Relaxed structures from a DFT study of Re on Mo's site in free-standing monolayer 2H-MoS2

They can include metastable forms and reference structures, such as a clean host or a free molecule. Learned potentials proposed many of the starting structures, and made any amorphous part.

A slab (Mo35ReS72, charge +2, net moment 1 μB), relaxed in r2SCAN+rVV10:
108
Lattice="19.0338 0 0 -9.5169 16.4837 0 0 0 19" pbc="T T F"
S 3.174 1.832 7.941
S 6.344 1.832 7.944
S 9.517 1.832 7.945
S 12.69 1.832 7.944
S 15.86 1.832 7.941
S -1.585 4.569 7.946
S 1.584 4.569 7.945
S 4.759 4.577 7.944
S 7.93 4.578 7.945
S 11.103 4.578 7.945
S 14.274 4.576 7.944
S -3.174 7.32 7.947
S 0 7.319 7.948
S 3.173 7.321 7.947
S 6.345 7.325 7.946
S 9.516 7.325 7.945
S 12.687 7.324 7.946
S -4.764 10.073 7.947
S -1.588 10.071 7.948
S 1.589 10.071 7.948
S 4.763 10.074 7.947
S 7.932 10.073 7.944
S 11.101 10.072 7.944
S -6.352 12.825 7.945
S -3.178 12.823 7.947
S 0 12.822 7.947
S 3.178 12.823 7.947
S 6.352 12.826 7.945
S 9.517 12.818 7.94
S -4.767 15.57 7.944
S -1.589 15.571 7.946
S 1.59 15.571 7.946
S 4.768 15.571 7.944
S 0 1.808 7.954
S -7.951 15.578 7.954
S 7.95 15.579 7.955
Re 0 0 9.5
Mo 3.165 0.004 9.5
Mo 6.338 0.003 9.499
Mo 9.517 0.003 9.499
Mo 12.696 0.003 9.5
Mo 15.87 0.004 9.501
Mo 1.586 2.737 9.501
Mo 4.759 2.747 9.5
Mo 7.93 2.747 9.499
Mo 11.103 2.747 9.499
Mo 14.275 2.747 9.5
Mo 17.448 2.736 9.501
Mo 0 5.485 9.501
Mo 3.172 5.486 9.5
Mo 6.344 5.493 9.5
Mo 9.516 5.494 9.499
Mo 12.688 5.493 9.5
Mo 15.861 5.486 9.5
Mo -1.588 8.236 9.5
Mo 1.587 8.236 9.5
Mo 4.761 8.24 9.5
Mo 7.931 8.241 9.5
Mo 11.101 8.241 9.499
Mo 14.272 8.239 9.5
Mo -3.178 10.989 9.499
Mo 0 10.988 9.499
Mo 3.177 10.99 9.5
Mo 6.351 10.993 9.5
Mo 9.516 10.988 9.5
Mo 12.682 10.992 9.5
Mo -4.766 13.74 9.5
Mo -1.589 13.739 9.499
Mo 1.59 13.739 9.499
Mo 4.767 13.741 9.5
Mo 7.94 13.741 9.5
Mo 11.094 13.74 9.5
S 0 1.808 11.047
S -7.95 15.578 11.046
S 7.951 15.579 11.046
S 3.175 1.832 11.059
S 6.344 1.832 11.055
S 9.517 1.832 11.053
S 12.69 1.832 11.055
S 15.859 1.832 11.06
S -1.586 4.569 11.056
S 1.584 4.569 11.056
S 4.759 4.577 11.056
S 7.931 4.578 11.054
S 11.102 4.578 11.054
S 14.274 4.577 11.056
S -3.175 7.32 11.053
S -0.001 7.319 11.053
S 3.174 7.321 11.053
S 6.346 7.324 11.054
S 9.516 7.325 11.054
S 12.687 7.325 11.054
S -4.764 10.073 11.052
S -1.588 10.072 11.051
S 1.588 10.072 11.051
S 4.763 10.074 11.053
S 7.932 10.072 11.055
S 11.101 10.072 11.055
S -6.352 12.825 11.055
S -3.177 12.823 11.052
S 0 12.822 11.051
S 3.178 12.823 11.052
S 6.352 12.826 11.055
S 9.517 12.817 11.06
S -4.767 15.57 11.055
S -1.589 15.571 11.052
S 1.589 15.571 11.052
S 4.767 15.571 11.055

A slab (Mo35ReS72, charge +1), relaxed in r2SCAN+rVV10:
108
Lattice="19.0338 0 0 -9.5169 16.4837 0 0 0 19" pbc="T T F"
S 3.176 1.833 7.94
S 6.346 1.833 7.943
S 9.517 1.832 7.943
S 12.689 1.833 7.943
S 15.858 1.833 7.941
S -1.586 4.572 7.945
S 1.585 4.572 7.945
S 4.76 4.578 7.943
S 7.932 4.579 7.943
S 11.103 4.578 7.943
S 14.273 4.578 7.943
S -3.173 7.322 7.945
S 0 7.322 7.945
S 3.174 7.322 7.945
S 6.346 7.325 7.943
S 9.517 7.324 7.943
S 12.688 7.325 7.943
S -4.762 10.073 7.944
S -1.587 10.072 7.944
S 1.588 10.072 7.945
S 4.762 10.073 7.944
S 7.932 10.071 7.943
S 11.102 10.071 7.943
S -6.35 12.824 7.943
S -3.175 12.822 7.944
S 0.001 12.822 7.944
S 3.176 12.822 7.945
S 6.35 12.825 7.944
S 9.517 12.816 7.94
S -4.764 15.57 7.943
S -1.588 15.57 7.944
S 1.589 15.57 7.944
S 4.765 15.57 7.944
S 0 1.81 7.954
S -7.95 15.578 7.954
S 7.949 15.579 7.955
Re 0 0 9.5
Mo 3.166 0.004 9.499
Mo 6.34 0.003 9.5
Mo 9.517 0.002 9.5
Mo 12.694 0.003 9.5
Mo 15.869 0.004 9.501
Mo 1.587 2.739 9.5
Mo 4.76 2.748 9.5
Mo 7.931 2.748 9.5
Mo 11.103 2.748 9.5
Mo 14.274 2.748 9.501
Mo 17.448 2.738 9.501
Mo 0 5.488 9.501
Mo 3.173 5.488 9.501
Mo 6.346 5.494 9.5
Mo 9.517 5.494 9.5
Mo 12.688 5.494 9.5
Mo 15.861 5.488 9.501
Mo -1.587 8.238 9.5
Mo 1.587 8.238 9.5
Mo 4.761 8.24 9.5
Mo 7.932 8.241 9.5
Mo 11.102 8.24 9.5
Mo 14.273 8.24 9.5
Mo -3.175 10.989 9.499
Mo 0 10.989 9.5
Mo 3.176 10.99 9.5
Mo 6.35 10.991 9.5
Mo 9.517 10.988 9.5
Mo 12.684 10.99 9.5
Mo -4.764 13.739 9.499
Mo -1.588 13.738 9.5
Mo 1.589 13.738 9.5
Mo 4.765 13.74 9.5
Mo 7.939 13.74 9.5
Mo 11.096 13.739 9.499
S 0 1.809 11.046
S -7.949 15.578 11.045
S 7.951 15.579 11.046
S 3.176 1.833 11.06
S 6.346 1.833 11.057
S 9.517 1.832 11.057
S 12.688 1.833 11.058
S 15.858 1.833 11.06
S -1.585 4.572 11.057
S 1.585 4.571 11.057
S 4.761 4.578 11.058
S 7.932 4.579 11.057
S 11.102 4.579 11.057
S 14.273 4.579 11.058
S -3.174 7.323 11.056
S 0 7.322 11.056
S 3.174 7.322 11.056
S 6.346 7.325 11.057
S 9.517 7.325 11.057
S 12.688 7.325 11.057
S -4.761 10.073 11.055
S -1.587 10.072 11.055
S 1.588 10.072 11.055
S 4.762 10.073 11.056
S 7.932 10.071 11.057
S 11.102 10.071 11.057
S -6.35 12.824 11.055
S -3.175 12.822 11.055
S 0 12.822 11.055
S 3.176 12.822 11.056
S 6.351 12.824 11.056
S 9.518 12.816 11.06
S -4.764 15.57 11.056
S -1.588 15.57 11.055
S 1.588 15.57 11.055
S 4.765 15.57 11.057

A slab (Mo35ReS72, net moment 1 μB), relaxed in r2SCAN+rVV10:
108
Lattice="19.0338 0 0 -9.5169 16.4837 0 0 0 19" pbc="T T F"
S 3.179 1.835 7.941
S 6.348 1.83 7.946
S 9.516 1.832 7.945
S 12.685 1.83 7.946
S 15.854 1.834 7.941
S -1.587 4.576 7.945
S 1.586 4.577 7.945
S 4.76 4.581 7.946
S 7.931 4.578 7.945
S 11.102 4.578 7.945
S 14.273 4.581 7.946
S -3.173 7.325 7.945
S -0.001 7.325 7.947
S 3.172 7.325 7.945
S 6.345 7.325 7.945
S 9.516 7.325 7.945
S 12.688 7.325 7.945
S -4.759 10.073 7.945
S -1.587 10.072 7.945
S 1.586 10.072 7.945
S 4.758 10.073 7.945
S 7.928 10.07 7.946
S 11.104 10.07 7.946
S -6.347 12.82 7.945
S -3.173 12.82 7.947
S 0 12.82 7.945
S 3.172 12.82 7.947
S 6.346 12.82 7.945
S 9.516 12.812 7.941
S -4.76 15.568 7.945
S -1.587 15.567 7.945
S 1.586 15.567 7.945
S 4.759 15.568 7.945
S 0 1.814 7.964
S -7.946 15.576 7.964
S 7.945 15.575 7.964
Re -0.001 -0.001 9.5
Mo 3.18 0.011 9.5
Mo 9.516 0 9.5
Mo 15.853 0.01 9.5
Mo 1.6 2.748 9.5
Mo 4.761 2.748 9.5
Mo 7.932 2.748 9.5
Mo 11.101 2.748 9.5
Mo 14.272 2.748 9.5
Mo 17.434 2.747 9.5
Mo -3.172 5.494 9.5
Mo -0.001 5.491 9.5
Mo 3.171 5.495 9.5
Mo 6.346 5.494 9.5
Mo 9.516 5.494 9.5
Mo 12.687 5.494 9.5
Mo -4.76 8.241 9.5
Mo -1.587 8.241 9.5
Mo 1.586 8.241 9.5
Mo 4.759 8.241 9.5
Mo 7.931 8.239 9.5
Mo 11.102 8.239 9.5
Mo -6.344 10.989 9.5
Mo -3.173 10.987 9.5
Mo -0.001 10.988 9.5
Mo 3.172 10.987 9.5
Mo 6.343 10.989 9.5
Mo 9.516 10.985 9.5
Mo -4.761 13.737 9.5
Mo -1.586 13.736 9.5
Mo 1.585 13.736 9.5
Mo 4.76 13.737 9.5
Mo 7.935 13.723 9.5
Mo 11.097 13.723 9.5
Mo -3.173 16.481 9.5
Mo 3.172 16.481 9.5
S 0 1.814 11.036
S -7.946 15.576 11.036
S 7.945 15.575 11.036
S 3.179 1.835 11.059
S 6.348 1.83 11.054
S 9.516 1.832 11.055
S 12.685 1.83 11.054
S 15.854 1.834 11.059
S -1.587 4.576 11.055
S 1.586 4.577 11.055
S 4.76 4.581 11.054
S 7.931 4.578 11.055
S 11.102 4.578 11.055
S 14.273 4.581 11.054
S -3.173 7.325 11.055
S -0.001 7.325 11.053
S 3.172 7.325 11.055
S 6.345 7.325 11.055
S 9.516 7.325 11.055
S 12.688 7.325 11.055
S -4.759 10.073 11.055
S -1.587 10.072 11.055
S 1.586 10.072 11.055
S 4.758 10.073 11.055
S 7.928 10.07 11.054
S 11.104 10.07 11.054
S -6.347 12.82 11.055
S -3.173 12.82 11.053
S -0.001 12.82 11.055
S 3.172 12.82 11.053
S 6.345 12.82 11.055
S 9.516 12.812 11.059
S -4.76 15.568 11.055
S -1.587 15.567 11.055
S 1.586 15.567 11.055
S 4.759 15.568 11.055

A slab (Mo35ReS72, charge +1), relaxed in HSE06:
108
Lattice="18.902 0 0 -9.451 16.3696 0 0 0 19" pbc="T T F"
S 3.154 1.821 7.949
S 15.748 1.821 7.949
S 9.451 12.728 7.948
S 0 1.802 7.962
S 6.302 1.82 7.952
S 9.451 1.82 7.951
S 12.6 1.821 7.951
S -1.575 4.542 7.953
S 1.574 4.542 7.953
S 4.727 4.547 7.952
S 7.876 4.547 7.952
S 11.025 4.548 7.951
S 14.174 4.548 7.952
S -3.151 7.273 7.953
S 0 7.272 7.954
S 3.151 7.272 7.954
S 6.301 7.275 7.952
S 9.451 7.274 7.952
S 12.6 7.275 7.952
S -4.728 10.004 7.953
S -1.576 10.003 7.953
S 1.577 10.003 7.953
S 4.728 10.004 7.953
S 7.877 10.002 7.951
S 11.025 10.002 7.951
S -6.305 12.734 7.952
S -3.153 12.733 7.953
S 0 12.733 7.952
S 3.153 12.733 7.952
S 6.305 12.735 7.951
S -7.891 15.469 7.961
S -4.73 15.462 7.952
S -1.577 15.462 7.952
S 1.577 15.463 7.952
S 4.73 15.463 7.951
S 7.891 15.469 7.961
Re 0 0 9.5
Mo 3.145 0.003 9.5
Mo 6.297 0.003 9.5
Mo 9.451 0.002 9.5
Mo 12.606 0.003 9.499
Mo 15.758 0.004 9.499
Mo 1.575 2.721 9.501
Mo 4.727 2.729 9.501
Mo 7.876 2.729 9.5
Mo 11.026 2.729 9.5
Mo 14.175 2.729 9.5
Mo 17.327 2.721 9.501
Mo 0 5.451 9.501
Mo 3.151 5.451 9.501
Mo 6.301 5.456 9.501
Mo 9.451 5.456 9.5
Mo 12.6 5.456 9.501
Mo 15.751 5.451 9.501
Mo -1.576 8.182 9.501
Mo 1.576 8.182 9.501
Mo 4.727 8.184 9.501
Mo 7.876 8.184 9.5
Mo 11.025 8.184 9.5
Mo 14.174 8.184 9.501
Mo -3.153 10.913 9.5
Mo 0 10.913 9.5
Mo 3.153 10.914 9.5
Mo 6.305 10.916 9.5
Mo 9.451 10.912 9.5
Mo 12.597 10.915 9.5
Mo -4.73 13.644 9.5
Mo -1.577 13.643 9.5
Mo 1.577 13.643 9.499
Mo 4.731 13.645 9.499
Mo 7.883 13.645 9.499
Mo 11.02 13.644 9.5
S 0 1.801 11.039
S 6.302 1.82 11.049
S 9.451 1.82 11.049
S 12.6 1.82 11.049
S -1.575 4.542 11.049
S 1.574 4.542 11.049
S 4.727 4.547 11.05
S 7.876 4.547 11.049
S 11.025 4.547 11.049
S 14.174 4.547 11.049
S -3.152 7.273 11.048
S 0 7.273 11.048
S 3.151 7.273 11.048
S 6.302 7.275 11.049
S 9.451 7.274 11.049
S 12.6 7.275 11.049
S -4.728 10.004 11.048
S -1.576 10.003 11.048
S 1.577 10.003 11.048
S 4.729 10.004 11.047
S 7.876 10.002 11.049
S 11.025 10.002 11.049
S -6.305 12.734 11.048
S -3.152 12.733 11.048
S 0.001 12.733 11.047
S 3.153 12.734 11.047
S 6.305 12.735 11.047
S -7.891 15.469 11.039
S -4.73 15.462 11.049
S -1.576 15.462 11.047
S 1.577 15.462 11.047
S 4.73 15.463 11.047
S 7.891 15.469 11.038
S 3.154 1.82 11.052
S 15.748 1.821 11.051
S 9.451 12.728 11.051

A slab (Mo35ReS72, net moment 1 μB), relaxed in HSE06:
108
Lattice="18.902 0 0 -9.451 16.3696 0 0 0 19" pbc="T T F"
S 3.158 1.823 7.949
S 15.743 1.824 7.949
S 9.452 12.722 7.949
S 0 1.806 7.972
S 6.304 1.818 7.954
S 9.45 1.82 7.953
S 12.597 1.818 7.954
S -1.577 4.549 7.952
S 1.576 4.548 7.953
S 7.876 4.547 7.953
S 11.025 4.548 7.953
S 4.727 4.551 7.954
S 14.175 4.551 7.954
S -3.15 7.277 7.953
S 0 7.277 7.954
S 3.15 7.276 7.953
S 6.301 7.275 7.953
S 9.451 7.275 7.953
S 12.6 7.275 7.953
S -4.724 10.003 7.953
S -1.575 10.004 7.953
S 1.575 10.004 7.953
S 4.724 10.003 7.953
S 7.873 10 7.954
S 11.029 10 7.954
S -6.3 12.729 7.953
S -3.149 12.731 7.954
S 0 12.732 7.953
S 3.149 12.731 7.954
S 6.301 12.731 7.953
S -7.886 15.465 7.972
S -4.724 15.46 7.953
S -1.575 15.459 7.953
S 1.574 15.459 7.952
S 4.724 15.461 7.952
S 7.887 15.467 7.973
Re 0.003 0 9.5
Mo 3.163 0.012 9.5
Mo 9.45 0 9.5
Mo 15.737 0.013 9.5
Mo 1.592 2.733 9.5
Mo 4.729 2.73 9.5
Mo 7.877 2.729 9.5
Mo 11.024 2.73 9.5
Mo 14.173 2.731 9.5
Mo 17.308 2.735 9.5
Mo -3.149 5.46 9.5
Mo 0 5.456 9.5
Mo 3.149 5.459 9.5
Mo 6.302 5.457 9.5
Mo 9.451 5.456 9.5
Mo 12.599 5.457 9.5
Mo -4.726 8.185 9.5
Mo -1.576 8.186 9.5
Mo 1.576 8.186 9.5
Mo 4.725 8.185 9.5
Mo 7.876 8.183 9.5
Mo 11.025 8.183 9.5
Mo -6.297 10.912 9.5
Mo -3.15 10.912 9.5
Mo 0 10.913 9.5
Mo 3.15 10.912 9.5
Mo 6.297 10.913 9.5
Mo 9.451 10.909 9.5
Mo -4.726 13.641 9.5
Mo -1.574 13.641 9.5
Mo 1.574 13.641 9.5
Mo 4.726 13.642 9.5
Mo 7.881 13.623 9.5
Mo 11.023 13.623 9.5
Mo -3.149 16.367 9.5
Mo 3.148 16.367 9.5
S -0.001 1.806 11.027
S 6.304 1.818 11.046
S 9.451 1.82 11.047
S 12.597 1.818 11.045
S -1.577 4.549 11.047
S 1.576 4.548 11.047
S 7.876 4.547 11.047
S 11.025 4.547 11.047
S 4.727 4.55 11.046
S 14.175 4.551 11.046
S -3.15 7.277 11.047
S 0 7.277 11.045
S 3.15 7.276 11.047
S 6.301 7.275 11.047
S 9.451 7.275 11.047
S 12.6 7.275 11.047
S -4.724 10.003 11.047
S -1.575 10.004 11.047
S 1.575 10.004 11.047
S 4.724 10.003 11.047
S 7.873 10 11.046
S 11.029 10 11.046
S -6.3 12.729 11.048
S -3.149 12.731 11.046
S 0 12.732 11.047
S 3.149 12.732 11.045
S 6.301 12.731 11.047
S -7.886 15.465 11.028
S -4.724 15.461 11.048
S -1.574 15.459 11.047
S 1.574 15.459 11.047
S 4.724 15.461 11.047
S 7.887 15.467 11.027
S 3.158 1.823 11.051
S 15.743 1.824 11.05
S 9.451 12.722 11.051

A slab (Mo35ReS72, charge -1), relaxed in r2SCAN+rVV10:
108
Lattice="19.0338 0 0 -9.5169 16.4837 0 0 0 19" pbc="T T F"
S 3.155 1.834 7.947
S 6.333 1.829 7.948
S 9.517 1.828 7.946
S 12.701 1.829 7.948
S 15.88 1.834 7.947
S 0.001 1.909 7.896
S -1.585 4.603 7.945
S 1.585 4.602 7.945
S 4.75 4.578 7.946
S 7.927 4.571 7.947
S 11.106 4.572 7.947
S 14.283 4.578 7.946
S -3.17 7.335 7.944
S 0 7.344 7.944
S 3.169 7.335 7.944
S 6.339 7.319 7.947
S 9.516 7.317 7.947
S 12.693 7.319 7.947
S -4.753 10.072 7.945
S -1.585 10.082 7.945
S 1.586 10.082 7.946
S 4.752 10.071 7.944
S 7.92 10.055 7.948
S 11.113 10.056 7.949
S -6.334 12.806 7.929
S 0 12.829 7.946
S 6.335 12.805 7.928
S 9.517 12.773 7.939
S -4.789 15.572 7.948
S -1.595 15.572 7.948
S 1.596 15.572 7.948
S 4.791 15.572 7.948
S -3.176 12.827 7.95
S 3.177 12.827 7.95
S -8.01 15.56 8
S 8.012 15.559 8
Mo 3.144 0.002 9.501
Mo 6.329 0.001 9.501
Mo 9.517 0.002 9.501
Mo 12.706 0.001 9.501
Mo 15.893 0.003 9.5
Re 0.001 0.201 9.5
Mo 4.744 2.745 9.501
Mo 7.927 2.74 9.501
Mo 11.107 2.741 9.501
Mo 14.29 2.746 9.5
Mo -1.561 2.775 9.5
Mo 1.562 2.775 9.501
Mo -3.168 5.509 9.501
Mo 0 5.517 9.501
Mo 3.168 5.509 9.501
Mo 6.34 5.487 9.5
Mo 9.516 5.487 9.501
Mo 12.694 5.488 9.501
Mo -4.753 8.241 9.501
Mo 4.752 8.241 9.501
Mo 7.927 8.228 9.501
Mo 11.106 8.229 9.501
Mo -1.586 8.252 9.501
Mo 1.586 8.252 9.501
Mo -6.33 10.99 9.501
Mo -3.171 10.992 9.501
Mo 0 10.999 9.501
Mo 3.172 10.992 9.501
Mo 6.33 10.989 9.501
Mo 9.516 10.959 9.501
Mo 7.929 13.636 9.5
Mo 11.105 13.636 9.501
Mo -4.774 13.735 9.501
Mo -1.586 13.741 9.501
Mo 1.587 13.741 9.501
Mo 4.775 13.734 9.501
S -8.011 15.56 11
S 8.013 15.56 11
S 3.155 1.834 11.054
S 6.333 1.829 11.053
S 9.517 1.829 11.055
S 12.701 1.83 11.053
S 15.88 1.834 11.054
S 0.001 1.907 11.104
S -1.585 4.603 11.057
S 1.585 4.602 11.057
S 4.75 4.578 11.055
S 7.927 4.571 11.054
S 11.106 4.572 11.054
S 14.283 4.578 11.055
S -3.17 7.335 11.057
S 0 7.344 11.058
S 3.169 7.335 11.058
S 6.34 7.318 11.054
S 9.516 7.317 11.054
S 12.693 7.319 11.054
S -4.753 10.072 11.057
S -1.585 10.082 11.056
S 1.586 10.082 11.056
S 4.753 10.071 11.057
S 7.92 10.055 11.053
S 11.113 10.056 11.053
S -6.334 12.806 11.073
S -3.176 12.827 11.051
S 0 12.829 11.056
S 3.177 12.827 11.052
S 6.335 12.805 11.073
S 9.516 12.774 11.063
S -4.789 15.572 11.053
S -1.595 15.572 11.054
S 1.596 15.572 11.054
S 4.791 15.572 11.053

A slab (Mo35ReS72, charge -1, net moment 2 μB), relaxed in r2SCAN+rVV10:
108
Lattice="19.0338 0 0 -9.5169 16.4837 0 0 0 19" pbc="T T F"
S 3.181 1.833 7.945
S 6.348 1.828 7.948
S 9.517 1.828 7.947
S 12.686 1.828 7.948
S 15.854 1.832 7.945
S -1.585 4.576 7.948
S 1.586 4.576 7.948
S 4.761 4.578 7.948
S 7.932 4.576 7.947
S 11.102 4.576 7.947
S 14.274 4.578 7.948
S -3.172 7.323 7.947
S 0 7.323 7.948
S 3.173 7.323 7.948
S 6.345 7.322 7.947
S 9.517 7.321 7.947
S 12.69 7.322 7.947
S -4.757 10.069 7.948
S -1.585 10.07 7.947
S 1.586 10.07 7.947
S 4.758 10.069 7.948
S 7.93 10.067 7.948
S 11.105 10.067 7.948
S -6.343 12.817 7.948
S -3.171 12.817 7.948
S 0 12.816 7.947
S 3.172 12.817 7.948
S 6.344 12.817 7.948
S 9.517 12.808 7.945
S -4.758 15.564 7.948
S -1.585 15.564 7.948
S 1.586 15.564 7.948
S 4.759 15.564 7.948
S 0 1.811 7.967
S -7.945 15.573 7.967
S 7.946 15.573 7.967
Mo 3.182 0.006 9.5
Mo 15.852 0.006 9.5
Mo 1.6 2.747 9.5
Mo 4.763 2.746 9.5
Mo 7.933 2.745 9.5
Mo 11.102 2.745 9.5
Mo 14.271 2.746 9.5
Mo 17.435 2.748 9.5
Mo -3.172 5.492 9.5
Mo 0 5.492 9.5
Mo 3.173 5.492 9.5
Mo 6.347 5.492 9.5
Mo 9.517 5.491 9.5
Mo 12.688 5.492 9.5
Mo -1.586 8.239 9.5
Mo 1.586 8.239 9.5
Mo 4.759 8.238 9.5
Mo 7.931 8.236 9.5
Mo 11.103 8.236 9.5
Mo 14.275 8.238 9.5
Mo -6.343 10.985 9.5
Mo -3.171 10.985 9.5
Mo 0 10.986 9.5
Mo 3.172 10.985 9.5
Mo 6.344 10.985 9.5
Mo 9.517 10.98 9.5
Mo -4.758 13.732 9.5
Mo -1.585 13.732 9.5
Mo 1.586 13.732 9.5
Mo 4.758 13.732 9.5
Mo 7.935 13.719 9.5
Mo 11.1 13.719 9.5
Re -9.516 16.481 9.5
Mo -3.171 16.479 9.5
Mo 0 16.48 9.5
Mo 3.172 16.479 9.5
S 0 1.811 11.033
S -7.945 15.573 11.033
S 7.946 15.573 11.033
S 3.181 1.833 11.055
S 6.348 1.828 11.052
S 9.517 1.828 11.053
S 12.686 1.828 11.052
S 15.854 1.833 11.055
S -1.585 4.576 11.052
S 1.586 4.576 11.052
S 4.761 4.578 11.052
S 7.932 4.576 11.053
S 11.102 4.576 11.053
S 14.274 4.578 11.052
S -3.172 7.323 11.052
S 0 7.323 11.052
S 3.173 7.323 11.052
S 6.345 7.322 11.053
S 9.517 7.321 11.053
S 12.69 7.322 11.053
S -4.757 10.069 11.052
S -1.585 10.07 11.053
S 1.586 10.07 11.053
S 4.758 10.069 11.052
S 7.93 10.067 11.052
S 11.105 10.067 11.052
S -6.343 12.817 11.052
S -3.171 12.817 11.052
S 0 12.816 11.053
S 3.172 12.817 11.052
S 6.344 12.817 11.052
S 9.517 12.808 11.055
S -4.758 15.564 11.052
S -1.585 15.564 11.052
S 1.586 15.564 11.052
S 4.759 15.564 11.052

A slab (Mo35ReS72, charge -2, net moment 1 μB), relaxed in r2SCAN+rVV10:
108
Lattice="19.0338 0 0 -9.5169 16.4837 0 0 0 19" pbc="T T F"
S 3.155 1.835 7.948
S 6.332 1.83 7.949
S 9.516 1.828 7.948
S 12.701 1.83 7.949
S 15.878 1.835 7.948
S 0 1.911 7.894
S -1.586 4.603 7.946
S 1.584 4.603 7.946
S 4.75 4.577 7.948
S 7.927 4.573 7.948
S 11.105 4.573 7.948
S 14.283 4.577 7.948
S -3.171 7.336 7.945
S -0.001 7.343 7.945
S 3.17 7.336 7.945
S 6.339 7.32 7.948
S 9.516 7.316 7.948
S 12.694 7.32 7.948
S -4.753 10.071 7.946
S -1.585 10.083 7.947
S 1.584 10.083 7.947
S 4.752 10.071 7.946
S -6.332 12.805 7.927
S -0.001 12.828 7.947
S 6.331 12.805 7.927
S 9.516 12.774 7.942
S -1.595 15.572 7.949
S 1.594 15.572 7.949
S 7.92 10.056 7.95
S 11.112 10.056 7.95
S -3.177 12.827 7.951
S 3.176 12.827 7.951
S -8.013 15.559 8.004
S -4.79 15.57 7.95
S 4.789 15.57 7.95
S 8.012 15.558 8.004
Mo 3.143 0.005 9.5
Mo 6.328 0.003 9.5
Mo 9.516 0.002 9.5
Mo 12.705 0.003 9.5
Mo 15.89 0.005 9.5
Re -0.001 0.21 9.5
Mo 4.744 2.745 9.5
Mo 7.925 2.741 9.5
Mo 11.108 2.741 9.5
Mo 14.289 2.745 9.5
Mo -1.56 2.773 9.5
Mo 1.559 2.773 9.5
Mo -3.169 5.511 9.5
Mo -0.001 5.517 9.5
Mo 3.168 5.511 9.5
Mo 6.339 5.489 9.5
Mo 9.516 5.488 9.5
Mo 12.693 5.489 9.5
Mo -4.753 8.241 9.5
Mo 4.751 8.241 9.5
Mo 7.928 8.227 9.5
Mo 11.104 8.227 9.5
Mo -1.588 8.251 9.5
Mo 1.587 8.251 9.5
Mo -6.33 10.992 9.5
Mo -3.171 10.992 9.5
Mo -0.001 11 9.5
Mo 3.17 10.992 9.5
Mo 6.329 10.992 9.5
Mo 9.516 10.959 9.5
Mo 7.922 13.633 9.5
Mo 11.111 13.633 9.5
Mo -4.776 13.73 9.5
Mo -1.587 13.74 9.5
Mo 1.586 13.74 9.5
Mo 4.775 13.73 9.5
S 7.92 10.056 11.05
S 11.112 10.056 11.05
S -3.177 12.827 11.049
S 3.176 12.827 11.049
S -8.013 15.559 10.996
S -4.79 15.57 11.05
S 4.789 15.57 11.05
S 8.012 15.558 10.996
S 3.155 1.835 11.052
S 6.332 1.83 11.051
S 9.516 1.828 11.052
S 12.701 1.83 11.051
S 15.878 1.835 11.052
S -0.001 1.911 11.106
S -1.586 4.603 11.054
S 1.584 4.603 11.054
S 4.75 4.577 11.052
S 7.927 4.573 11.052
S 11.105 4.573 11.051
S 14.283 4.577 11.052
S -3.171 7.336 11.055
S -0.001 7.343 11.055
S 3.17 7.336 11.055
S 6.339 7.32 11.052
S 9.516 7.316 11.052
S 12.694 7.32 11.052
S -4.753 10.071 11.054
S -1.585 10.083 11.053
S 1.584 10.083 11.053
S 4.752 10.071 11.054
S -6.332 12.805 11.073
S -0.001 12.828 11.053
S 6.331 12.805 11.073
S 9.516 12.774 11.058
S -1.595 15.572 11.051
S 1.594 15.572 11.051
